Relaxed crystal structures

Er2Ni2Si3 (Cmcm), relaxed in r2SCAN:
{"group": "Cmcm", "cell": {"a": 4.024, "b": 17.044, "c": 6.53}, "sites": [["Er", "4c", 0, 0.0523, 0.25], ["Er", "4c", 0, 0.8414, 0.25], ["Ni", "8f", 0, 0.3045, 0.5537], ["Si", "4c", 0, 0.2234, 0.25], ["Si", "8f", 0, 0.4356, 0.0664]]}

Ni2AlSi (Fm-3m), relaxed in r2SCAN:
{"group": "Fm-3m", "cell": {"a": 5.63}, "sites": [["Ni", "8c", 0.25, 0.25, 0.25], ["Al", "4a", 0, 0, 0], ["Si", "4b", 0.5, 0.5, 0.5]]}

NiZnSi (P4/nmm), relaxed in r2SCAN:
{"group": "P4/nmm", "origin": 2, "cell": {"a": 3.847, "c": 5.57}, "sites": [["Ni", "2c", 0.25, 0.25, 0.2826], ["Zn", "2a", 0.75, 0.25, 0], ["Si", "2b", 0.75, 0.25, 0.5]]}

V5NiSi2 (P-4m2), relaxed in PBEsol:
{"group": "P-4m2", "cell": {"a": 4.57, "c": 4.682}, "sites": [["Ni", "1a", 0, 0, 0], ["V", "1d", 0, 0, 0.5], ["V", "4k", 0.2487, 0.5, 0.2561], ["Si", "2g", 0, 0.5, 0.751]]}

V5NiSi2 (P-4m2), relaxed in r2SCAN:
{"group": "P-4m2", "cell": {"a": 4.597, "c": 4.7}, "sites": [["Ni", "1a", 0, 0, 0], ["V", "1d", 0, 0, 0.5], ["V", "4k", 0.2491, 0.5, 0.2563], ["Si", "2g", 0, 0.5, 0.7508]]}

V2NiSi (P42/mmc), relaxed in r2SCAN:
{"group": "P4_2/mmc", "cell": {"a": 4.526, "c": 4.72}, "sites": [["Ni", "2e", 0, 0, 0.25], ["V", "4k", 0.2547, 0.5, 0.5], ["Si", "2c", 0, 0.5, 0]]}

Mo5NiSi2 (P-4m2), relaxed in r2SCAN:
{"group": "P-4m2", "cell": {"a": 4.822, "c": 4.858}, "sites": [["Ni", "1a", 0, 0, 0], ["Mo", "1d", 0, 0, 0.5], ["Mo", "4k", 0.2471, 0.5, 0.2558], ["Si", "2g", 0, 0.5, 0.7616]]}

Li2NiSi (F-43m), relaxed in PBEsol:
{"group": "F-43m", "cell": {"a": 5.64}, "sites": [["Ni", "4c", 0.25, 0.25, 0.25], ["Li", "4a", 0, 0, 0], ["Li", "4d", 0.75, 0.75, 0.75], ["Si", "4b", 0.5, 0.5, 0.5]]}

NiBeSi (P4/nmm), relaxed in r2SCAN:
{"group": "P4/nmm", "origin": 2, "cell": {"a": 3.772, "c": 4.976}, "sites": [["Ni", "2c", 0.25, 0.25, 0.2453], ["Be", "2a", 0.75, 0.25, 0], ["Si", "2b", 0.75, 0.25, 0.5]]}

NiBeSi (P42/mmc), relaxed in r2SCAN:
{"group": "P4_2/mmc", "cell": {"a": 3.641, "c": 5.353}, "sites": [["Ni", "2c", 0, 0.5, 0], ["Be", "2e", 0, 0, 0.25], ["Si", "2f", 0.5, 0.5, 0.25]]}

Ni3Be2Si4 (Imm2), relaxed in r2SCAN:
{"group": "Imm2", "cell": {"a": 3.711, "b": 11.088, "c": 5.319}, "sites": [["Ni", "2b", 0, 0.5, 0.25], ["Ni", "4d", 0, 0.1658, 0.246], ["Be", "4d", 0, 0.3345, -0.0038], ["Si", "2a", 0, 0, -0.004], ["Si", "2a", 0, 0, 0.4997], ["Si", "4d", 0, 0.3269, 0.4995]]}

Fe2NiSi6 (Immm), relaxed in r2SCAN:
{"group": "Immm", "cell": {"a": 3.765, "b": 11.342, "c": 5.382}, "sites": [["Ni", "2a", 0, 0, 0], ["Fe", "4g", 0, 0.3355, 0], ["Si", "4j", 0.5, 0, 0.2518], ["Si", "8l", 0, 0.17, 0.2504]]}

Ni2BeSi (Fm-3m), relaxed in PBEsol:
{"group": "Fm-3m", "cell": {"a": 5.386}, "sites": [["Ni", "8c", 0.25, 0.25, 0.25], ["Be", "4a", 0, 0, 0], ["Si", "4b", 0.5, 0.5, 0.5]]}

NiBeSi (P4/nmm), relaxed in r2SCAN:
{"group": "P4/nmm", "origin": 2, "cell": {"a": 3.548, "c": 5.264}, "sites": [["Ni", "2a", 0.75, 0.25, 0], ["Si", "2c", 0.25, 0.25, 0.2939], ["Be", "2c", 0.25, 0.25, 0.7231]]}

MgNi2Si (Fm-3m), relaxed in PBEsol:
{"group": "Fm-3m", "cell": {"a": 5.727}, "sites": [["Ni", "8c", 0.25, 0.25, 0.25], ["Mg", "4a", 0, 0, 0], ["Si", "4b", 0.5, 0.5, 0.5]]}

Ni5Be4Si4 (P-43m), relaxed in r2SCAN:
{"group": "P-43m", "cell": {"a": 5.255}, "sites": [["Ni", "1a", 0, 0, 0], ["Ni", "3c", 0, 0.5, 0.5], ["Ni", "1b", 0.5, 0.5, 0.5], ["Be", "4e", 0.2441, 0.2441, 0.2441], ["Si", "4e", 0.7572, 0.7572, 0.7572]]}
